Relaxed structures from a DFT study of Fe on Si's site at the Frank partial of interstitial type in Si (Fd-3m)

They can include metastable forms and reference structures, such as a clean host or a free molecule. Learned potentials proposed many of the starting structures, and made any amorphous part.

The defect in the dipole's cell (FeSi623, net moment 2 μB), relaxed in r2SCAN:
624
Lattice="20.0514 -20.3168 -0.0005 20.2121 20.3168 -0.0013 0 0 15.3992" pbc="T T T"
Si 25.358 -12.393 0.019
Si 18.65 -9.758 0.022
Si 14.117 -9.171 0.012
Si 20.899 -9.01 0.037
Si 14.135 -6.776 0.046
Si 30.062 3.988 0.006
Si 30.036 6.448 0.006
Si 25.573 6.778 0.038
Si 18.797 9.023 0.036
Si 25.585 9.171 0.003
Si 21.046 9.771 0.016
Si 14.328 12.407 0.02
Si 16.602 12.982 0.001
Si 25.374 -10.049 0.051
Si 27.657 -9.519 0.091
Si 27.655 -7.137 0.098
Si 20.924 -6.659 0.072
Si 29.917 -6.557 0.101
Si 23.202 -5.97 0.085
Si 16.37 -5.9 0.066
Si 29.939 -4.163 0.119
Si 23.248 -3.596 0.119
Si 16.384 -3.518 0.113
Si 25.532 -2.884 0.131
Si 11.799 -2.814 0.121
Si 18.664 -2.738 0.118
Si 21.046 2.75 0.116
Si 27.907 2.799 0.079
Si 23.328 3.527 0.104
Si 16.455 3.604 0.131
Si 23.336 5.908 0.059
Si 16.496 5.981 0.092
Si 9.777 6.561 0.125
Si 18.776 6.671 0.071
Si 12.041 7.144 0.11
Si 12.037 9.527 0.09
Si 14.32 10.062 0.054
Si 25.478 -0.465 0.206
Si 18.718 -0.365 0.181
Si 20.997 0.377 0.174
Si 14.167 2.894 0.161
Si 9.758 4.164 0.174
Si 27.723 0.315 0.271
Si 14.176 0.473 0.274
Si 11.914 -0.296 0.426
Fe 30.981 1.133 1.426
Si 8.294 -1.341 1.477
Si 6.005 -1.138 1.606
Si 33.539 -0.996 1.733
Si 5.944 1.123 1.663
Si 33.287 1.312 1.735
Si 3.832 1.955 1.748
Si 37.781 1.984 1.748
Si 22.074 18.349 1.742
Si 19.72 -19.144 1.763
Si 6.384 -4.774 1.844
Si 8.501 -3.637 1.843
Si 35.694 -1.852 1.776
Si 22.122 16.007 1.84
Si 19.927 19.163 1.765
Si 24.117 -16.063 1.876
Si 17.562 -15.991 1.853
Si 19.758 -15.199 1.866
Si 26.442 -13.253 1.942
Si 13.087 -13.203 1.891
Si 19.759 -12.866 1.905
Si 15.27 -12.23 1.903
Si 21.995 -12.135 1.922
Si 15.277 -9.873 1.934
Si 10.813 -9.58 1.899
Si 10.858 -7.199 1.892
Si 33.309 -4.719 1.897
Si 35.584 -4.179 1.875
Si 31.357 3.436 1.928
Si 6.361 4.738 1.9
Si 33.342 4.789 1.867
Si 28.861 7.18 1.895
Si 22.196 9.03 1.942
Si 28.9 9.568 1.893
Si 24.426 9.884 1.923
Si 17.698 12.162 1.918
Si 24.43 12.242 1.888
Si 19.934 12.888 1.898
Si 26.615 13.216 1.869
Si 13.242 13.269 1.944
Si 19.926 15.22 1.858
Si 28.739 -10.439 2.019
Si 22.023 -9.797 1.958
Si 24.301 -9.162 1.977
Si 17.505 -9.016 1.95
Si 30.993 -7.488 2.017
Si 24.335 -6.791 2.004
Si 17.522 -6.654 1.987
Si 26.622 -6.156 2.021
Si 12.979 -6.033 1.973
Si 19.786 -5.879 2
Si 26.697 -3.727 2.04
Si 12.968 -3.595 2.035
Si 19.82 -3.515 2.038
Si 28.995 -3.031 2.043
Si 22.111 -2.786 2.048
Si 15.229 -2.736 2.045
Si 24.495 2.743 2.032
Si 19.89 3.53 2.036
Si 26.765 3.59 2.013
Si 19.92 5.894 1.998
Si 26.735 6.029 1.962
Si 13.108 6.208 2.039
Si 22.183 6.667 1.979
Si 15.388 6.828 2.014
Si 8.694 7.497 2.035
Si 15.408 9.192 1.979
Si 17.682 9.825 1.957
Si 10.953 10.448 2.017
Si 29.077 -0.49 2.111
Si 22.147 -0.41 2.106
Si 24.422 0.347 2.144
Si 17.576 0.422 2.113
Si 17.601 2.799 2.058
Si 10.792 3.156 2.133
Si 13.071 3.8 2.076
Si 15.307 -0.34 2.171
Si 10.873 0.717 2.426
Si 8.82 -0.07 3.339
Si 31.024 0.309 3.476
Si 5.025 -1.93 3.552
Si 7.144 1.594 3.583
Si 34.598 1.954 3.568
Si 20.741 -18.341 3.691
Si 32.465 -1.574 3.715
Si 2.869 -1.16 3.657
Si 36.808 -1.129 3.672
Si 2.828 1.154 3.672
Si 36.761 1.183 3.653
Si 18.897 18.362 3.683
Si 20.832 -15.999 3.786
Si 23.049 -15.262 3.803
Si 16.486 -15.218 3.791
Si 16.44 -12.897 3.823
Si 23.081 -12.947 3.843
Si 18.652 -12.091 3.835
Si 11.959 -10.23 3.828
Si 9.707 -6.545 3.807
Si 5.178 -4.22 3.759
Si 9.725 -4.153 3.791
Si 32.243 -3.876 3.838
Si 7.443 3.879 3.821
Si 30.048 4.126 3.79
Si 34.534 4.246 3.79
Si 30.016 6.529 3.804
Si 32.131 7.723 3.814
Si 25.585 9.172 3.848
Si 27.748 10.235 3.816
Si 21.047 12.113 3.825
Si 27.788 12.602 3.797
Si 23.261 12.918 3.809
Si 16.605 12.979 3.833
Si 23.221 15.24 3.769
Si 16.624 15.299 3.787
Si 18.846 16.019 3.777
Si 25.36 -12.389 3.867
Si 25.377 -10.044 3.899
Si 18.658 -9.751 3.871
Si 27.66 -9.511 3.938
Si 14.12 -9.162 3.861
Si 20.907 -9.001 3.886
Si 27.657 -7.126 3.945
Si 14.136 -6.771 3.895
Si 20.935 -6.65 3.919
Si 29.913 -6.531 3.944
Si 23.217 -5.959 3.932
Si 16.372 -5.896 3.915
Si 27.959 2.827 3.945
Si 23.331 3.528 3.947
Si 23.337 5.909 3.906
Si 16.496 5.981 3.941
Si 18.776 6.672 3.92
Si 25.574 6.778 3.881
Si 18.797 9.024 3.883
Si 12.036 9.528 3.939
Si 21.047 9.771 3.864
Si 14.32 10.06 3.901
Si 14.33 12.405 3.865
Si 29.93 -4.123 3.964
Si 23.272 -3.583 3.962
Si 16.386 -3.516 3.962
Si 25.569 -2.877 3.976
Si 11.798 -2.814 3.97
Si 18.666 -2.736 3.966
Si 18.72 -0.364 4.028
Si 21 0.378 4.019
Si 21.049 2.75 3.962
Si 14.167 2.894 4.01
Si 16.454 3.604 3.98
Si 9.756 4.163 4.023
Si 9.776 6.561 3.975
Si 12.04 7.144 3.96
Si 25.641 -0.464 4.053
Si 27.965 0.312 4.126
Si 14.174 0.473 4.123
Si 11.911 -0.296 4.276
Si 8.291 -1.341 5.327
Si 6.003 -1.14 5.456
Si 5.94 1.122 5.513
Si 33.764 1.166 5.538
Si 31.499 1.456 5.475
Si 19.72 -19.144 5.608
Si 35.853 -1.942 5.616
Si 33.753 -1.099 5.583
Si 3.829 1.954 5.598
Si 37.782 1.987 5.594
Si 22.067 18.35 5.588
Si 19.916 19.16 5.608
Si 24.117 -16.063 5.725
Si 17.57 -15.989 5.709
Si 19.763 -15.201 5.718
Si 13.098 -13.179 5.74
Si 10.811 -9.574 5.75
Si 10.856 -7.195 5.743
Si 6.384 -4.774 5.693
Si 35.627 -4.241 5.728
Si 8.501 -3.637 5.692
Si 6.361 4.739 5.749
Si 33.34 4.821 5.722
Si 28.856 7.193 5.737
Si 28.896 9.578 5.74
Si 24.431 12.242 5.736
Si 19.935 12.887 5.746
Si 26.615 13.216 5.717
Si 19.927 15.218 5.705
Si 22.123 16.008 5.688
Si 26.442 -13.251 5.791
Si 19.759 -12.869 5.756
Si 15.279 -12.214 5.752
Si 21.993 -12.141 5.772
Si 15.282 -9.861 5.783
Si 22.016 -9.805 5.808
Si 24.291 -9.177 5.827
Si 17.511 -9.008 5.799
Si 17.527 -6.648 5.835
Si 12.978 -6.031 5.823
Si 19.792 -5.874 5.847
Si 33.335 -4.733 5.755
Si 31.221 3.73 5.753
Si 19.92 5.894 5.846
Si 26.732 6.04 5.81
Si 22.184 6.667 5.827
Si 22.197 9.03 5.791
Si 15.409 9.192 5.828
Si 17.682 9.827 5.803
Si 24.427 9.884 5.77
Si 17.698 12.166 5.761
Si 13.251 13.259 5.792
Si 28.74 -10.436 5.867
Si 30.996 -7.478 5.86
Si 24.315 -6.813 5.856
Si 26.595 -6.195 5.876
Si 26.639 -3.787 5.902
Si 12.967 -3.594 5.885
Si 19.828 -3.51 5.883
Si 28.917 -3.141 5.943
Si 22.122 -2.781 5.889
Si 15.229 -2.735 5.894
Si 22.176 -0.405 5.93
Si 24.498 2.749 5.872
Si 17.601 2.799 5.905
Si 19.891 3.53 5.882
Si 26.76 3.606 5.854
Si 13.07 3.799 5.925
Si 13.108 6.208 5.887
Si 15.388 6.828 5.863
Si 8.694 7.499 5.883
Si 10.953 10.454 5.863
Si 15.306 -0.34 6.019
Si 17.575 0.422 5.958
Si 24.466 0.351 5.954
Si 10.79 3.155 5.983
Si 28.863 -0.699 6.21
Si 10.868 0.716 6.277
Si 8.813 -0.07 7.191
Si 30.881 0.064 7.205
Si 5.023 -1.933 7.402
Si 7.135 1.593 7.436
Si 20.737 -18.344 7.544
Si 32.554 -1.587 7.492
Si 2.866 -1.162 7.505
Si 36.844 -1.139 7.543
Si 2.825 1.152 7.522
Si 36.837 1.175 7.539
Si 34.699 1.962 7.484
Si 20.833 -16.002 7.638
Si 16.482 -15.215 7.639
Si 5.18 -4.224 7.611
Si 9.724 -4.151 7.642
Si 34.529 4.25 7.639
Si 27.786 12.605 7.648
Si 23.222 15.24 7.618
Si 18.859 16.012 7.632
Si 18.926 18.355 7.55
Si 23.049 -15.265 7.655
Si 23.079 -12.951 7.694
Si 16.441 -12.895 7.674
Si 25.358 -12.393 7.717
Si 18.652 -12.092 7.685
Si 11.958 -10.225 7.678
Si 25.374 -10.049 7.75
Si 18.655 -9.752 7.721
Si 14.12 -9.159 7.711
Si 20.903 -9.005 7.736
Si 14.137 -6.768 7.745
Si 9.706 -6.542 7.658
Si 32.251 -3.875 7.672
Si 7.442 3.877 7.671
Si 29.962 4.193 7.674
Si 29.988 6.574 7.674
Si 25.571 6.782 7.732
Si 32.127 7.73 7.664
Si 18.798 9.025 7.731
Si 25.583 9.175 7.699
Si 21.048 9.771 7.713
Si 27.746 10.238 7.668
Si 21.049 12.112 7.675
Si 14.335 12.399 7.717
Si 23.263 12.917 7.658
Si 16.613 12.96 7.691
Si 16.643 15.274 7.654
Si 27.658 -9.52 7.789
Si 27.655 -7.137 7.798
Si 20.927 -6.655 7.77
Si 29.918 -6.556 7.805
Si 23.206 -5.968 7.784
Si 16.372 -5.895 7.764
Si 29.937 -4.159 7.838
Si 23.252 -3.591 7.816
Si 16.387 -3.515 7.81
Si 25.538 -2.884 7.834
Si 11.797 -2.814 7.82
Si 18.668 -2.735 7.811
Si 21.049 2.752 7.807
Si 27.905 2.829 7.801
Si 23.33 3.528 7.792
Si 16.455 3.604 7.828
Si 23.336 5.91 7.754
Si 16.497 5.981 7.79
Si 9.775 6.56 7.824
Si 18.776 6.673 7.768
Si 12.039 7.143 7.807
Si 12.036 9.527 7.785
Si 14.321 10.055 7.752
Si 25.538 -0.461 7.934
Si 18.728 -0.363 7.867
Si 21.011 0.378 7.85
Si 14.167 2.894 7.859
Si 9.755 4.162 7.873
Si 14.173 0.473 7.971
Si 11.911 -0.297 8.124
Si 27.798 0.307 8.058
Si 8.284 -1.343 9.179
Si 31.391 1.357 9.169
Si 5.995 -1.14 9.309
Si 33.737 -1.107 9.424
Si 5.929 1.122 9.368
Si 33.675 1.154 9.352
Si 22.08 18.348 9.447
Si 19.745 -19.146 9.481
Si 6.384 -4.779 9.548
Si 8.5 -3.639 9.545
Si 35.843 -1.943 9.467
Si 3.814 1.95 9.458
Si 37.816 1.986 9.479
Si 22.129 16.006 9.541
Si 19.934 19.159 9.473
Si 24.115 -16.068 9.577
Si 17.568 -15.99 9.558
Si 19.761 -15.202 9.568
Si 26.44 -13.256 9.642
Si 13.085 -13.201 9.584
Si 19.757 -12.871 9.606
Si 15.267 -12.226 9.6
Si 21.991 -12.144 9.622
Si 15.275 -9.87 9.632
Si 10.81 -9.572 9.602
Si 17.504 -9.015 9.649
Si 10.856 -7.194 9.594
Si 33.329 -4.735 9.599
Si 35.622 -4.244 9.575
Si 31.197 3.649 9.555
Si 6.36 4.735 9.6
Si 33.311 4.791 9.562
Si 28.838 7.217 9.606
Si 22.197 9.031 9.642
Si 28.888 9.592 9.601
Si 24.427 9.885 9.624
Si 17.704 12.155 9.619
Si 24.43 12.243 9.589
Si 19.938 12.883 9.599
Si 26.619 13.208 9.576
Si 13.25 13.256 9.641
Si 19.935 15.215 9.56
Si 28.739 -10.444 9.718
Si 22.011 -9.809 9.658
Si 24.286 -9.184 9.677
Si 30.999 -7.498 9.715
Si 24.306 -6.821 9.706
Si 17.52 -6.654 9.685
Si 26.586 -6.206 9.725
Si 12.978 -6.03 9.674
Si 19.782 -5.881 9.698
Si 12.968 -3.594 9.734
Si 19.814 -3.517 9.734
Si 22.101 -2.788 9.742
Si 15.231 -2.735 9.743
Si 24.473 2.747 9.729
Si 19.89 3.532 9.731
Si 26.733 3.605 9.716
Si 19.92 5.897 9.696
Si 26.722 6.044 9.664
Si 13.108 6.208 9.737
Si 22.184 6.668 9.677
Si 15.389 6.825 9.713
Si 8.692 7.494 9.734
Si 15.41 9.188 9.678
Si 17.685 9.82 9.656
Si 10.954 10.44 9.714
Si 26.621 -3.8 9.751
Si 28.899 -3.159 9.792
Si 22.125 -0.411 9.791
Si 24.389 0.349 9.827
Si 17.577 0.423 9.801
Si 17.601 2.8 9.754
Si 10.791 3.154 9.832
Si 13.071 3.799 9.775
Si 15.308 -0.339 9.864
Si 28.814 -0.72 10.058
Si 10.872 0.715 10.125
Si 8.818 -0.07 11.037
Si 30.847 0.071 11.004
Si 5.02 -1.931 11.259
Si 32.518 -1.585 11.328
Si 7.142 1.593 11.281
Si 34.621 1.941 11.315
Si 20.725 -18.347 11.425
Si 2.861 -1.162 11.369
Si 36.832 -1.138 11.393
Si 2.816 1.152 11.392
Si 36.778 1.175 11.38
Si 18.917 18.357 11.403
Si 20.83 -16.004 11.49
Si 23.047 -15.267 11.504
Si 16.467 -15.225 11.484
Si 23.076 -12.953 11.545
Si 16.431 -12.904 11.521
Si 18.644 -12.099 11.534
Si 11.957 -10.233 11.527
Si 9.708 -6.546 11.511
Si 5.178 -4.221 11.463
Si 9.726 -4.154 11.493
Si 32.24 -3.876 11.515
Si 7.443 3.878 11.521
Si 29.97 4.154 11.5
Si 34.512 4.235 11.477
Si 29.996 6.544 11.512
Si 32.124 7.72 11.509
Si 27.753 10.225 11.54
Si 21.047 12.112 11.529
Si 27.79 12.596 11.511
Si 23.261 12.918 11.512
Si 16.613 12.961 11.541
Si 23.22 15.24 11.474
Si 16.642 15.275 11.501
Si 18.857 16.014 11.48
Si 25.356 -12.397 11.568
Si 25.37 -10.054 11.6
Si 18.649 -9.759 11.57
Si 27.654 -9.526 11.639
Si 14.117 -9.164 11.561
Si 20.896 -9.012 11.586
Si 27.648 -7.146 11.648
Si 14.135 -6.772 11.595
Si 20.919 -6.661 11.62
Si 23.197 -5.976 11.634
Si 16.369 -5.898 11.615
Si 27.896 2.813 11.647
Si 23.318 3.532 11.649
Si 23.333 5.912 11.608
Si 16.497 5.981 11.642
Si 18.777 6.672 11.621
Si 25.57 6.784 11.589
Si 18.797 9.025 11.587
Si 25.584 9.175 11.554
Si 12.037 9.523 11.638
Si 21.047 9.771 11.566
Si 14.322 10.053 11.601
Si 14.336 12.396 11.564
Si 29.914 -6.57 11.651
Si 29.927 -4.179 11.68
Si 23.236 -3.601 11.665
Si 16.383 -3.518 11.662
Si 25.519 -2.899 11.683
Si 11.799 -2.815 11.671
Si 18.662 -2.738 11.665
Si 18.707 -0.365 11.722
Si 20.978 0.379 11.708
Si 21.039 2.752 11.661
Si 14.168 2.895 11.709
Si 16.456 3.604 11.679
Si 9.756 4.162 11.723
Si 9.776 6.559 11.674
Si 12.041 7.141 11.659
Si 25.496 -0.476 11.775
Si 14.178 0.473 11.821
Si 27.746 0.284 11.892
Si 11.915 -0.296 11.974
Si 8.294 -1.341 13.026
Si 31.323 1.308 13.003
Si 6.006 -1.139 13.156
Si 5.947 1.122 13.215
Si 33.613 1.154 13.213
Si 19.679 -19.144 13.345
Si 35.818 -1.935 13.315
Si 33.707 -1.105 13.267
Si 3.837 1.954 13.304
Si 37.726 1.978 13.347
Si 22.058 18.352 13.305
Si 19.904 19.161 13.336
Si 24.117 -16.063 13.427
Si 17.556 -15.996 13.403
Si 19.752 -15.208 13.416
Si 13.081 -13.212 13.43
Si 15.263 -12.232 13.449
Si 10.857 -7.203 13.446
Si 6.384 -4.772 13.396
Si 33.333 -4.738 13.434
Si 35.621 -4.238 13.418
Si 8.501 -3.636 13.394
Si 31.202 3.605 13.386
Si 6.361 4.738 13.45
Si 33.304 4.779 13.405
Si 24.43 12.242 13.44
Si 26.614 13.217 13.423
Si 19.925 15.22 13.414
Si 22.12 16.009 13.394
Si 26.442 -13.253 13.492
Si 19.749 -12.877 13.456
Si 21.983 -12.151 13.472
Si 15.274 -9.875 13.482
Si 22.004 -9.817 13.508
Si 10.812 -9.586 13.454
Si 24.278 -9.194 13.527
Si 17.502 -9.018 13.499
Si 17.52 -6.656 13.536
Si 12.978 -6.035 13.525
Si 19.782 -5.882 13.549
Si 19.919 5.894 13.549
Si 26.729 6.036 13.514
Si 22.183 6.667 13.531
Si 28.878 7.146 13.48
Si 22.196 9.03 13.494
Si 15.408 9.193 13.531
Si 28.907 9.545 13.467
Si 17.682 9.828 13.51
Si 24.425 9.884 13.475
Si 17.697 12.167 13.477
Si 19.933 12.888 13.451
Si 13.25 13.255 13.485
Si 28.74 -10.441 13.569
Si 30.999 -7.495 13.566
Si 24.294 -6.835 13.556
Si 26.569 -6.226 13.575
Si 26.593 -3.83 13.597
Si 12.968 -3.597 13.586
Si 19.814 -3.518 13.586
Si 28.86 -3.204 13.621
Si 22.102 -2.788 13.596
Si 15.229 -2.737 13.595
Si 22.109 -0.41 13.638
Si 24.472 2.746 13.577
Si 17.6 2.799 13.608
Si 19.889 3.529 13.587
Si 26.736 3.606 13.561
Si 13.072 3.8 13.625
Si 13.109 6.208 13.588
Si 15.389 6.828 13.564
Si 8.694 7.496 13.584
Si 10.955 10.443 13.565
Si 15.307 -0.34 13.72
Si 17.576 0.422 13.662
Si 24.364 0.351 13.668
Si 10.793 3.155 13.683
Si 28.747 -0.79 13.833
Si 10.875 0.717 13.975
Si 30.718 -0.033 14.803
Si 8.823 -0.07 14.888
Si 5.027 -1.93 15.103
Si 7.149 1.594 15.133
Si 20.741 -18.342 15.247
Si 32.462 -1.589 15.154
Si 2.872 -1.16 15.209
Si 2.829 1.153 15.224
Si 34.479 1.936 15.223
Si 20.83 -16.001 15.336
Si 16.47 -15.228 15.331
Si 5.178 -4.22 15.31
Si 9.726 -4.153 15.341
Si 32.251 -3.884 15.348
Si 36.777 -1.13 15.259
Si 36.672 1.179 15.265
Si 34.512 4.238 15.321
Si 27.788 12.601 15.35
Si 23.22 15.241 15.321
Si 18.841 16.021 15.334
Si 18.875 18.366 15.266
Si 23.047 -15.263 15.354
Si 16.428 -12.906 15.37
Si 23.079 -12.949 15.393
Si 18.642 -12.099 15.384
Si 11.958 -10.248 15.379
Si 9.707 -6.545 15.358
Si 7.445 3.879 15.371
Si 32.126 7.697 15.364
Si 27.748 10.233 15.373
Si 21.047 12.113 15.377
Si 23.261 12.918 15.36
Si 16.62 15.303 15.365
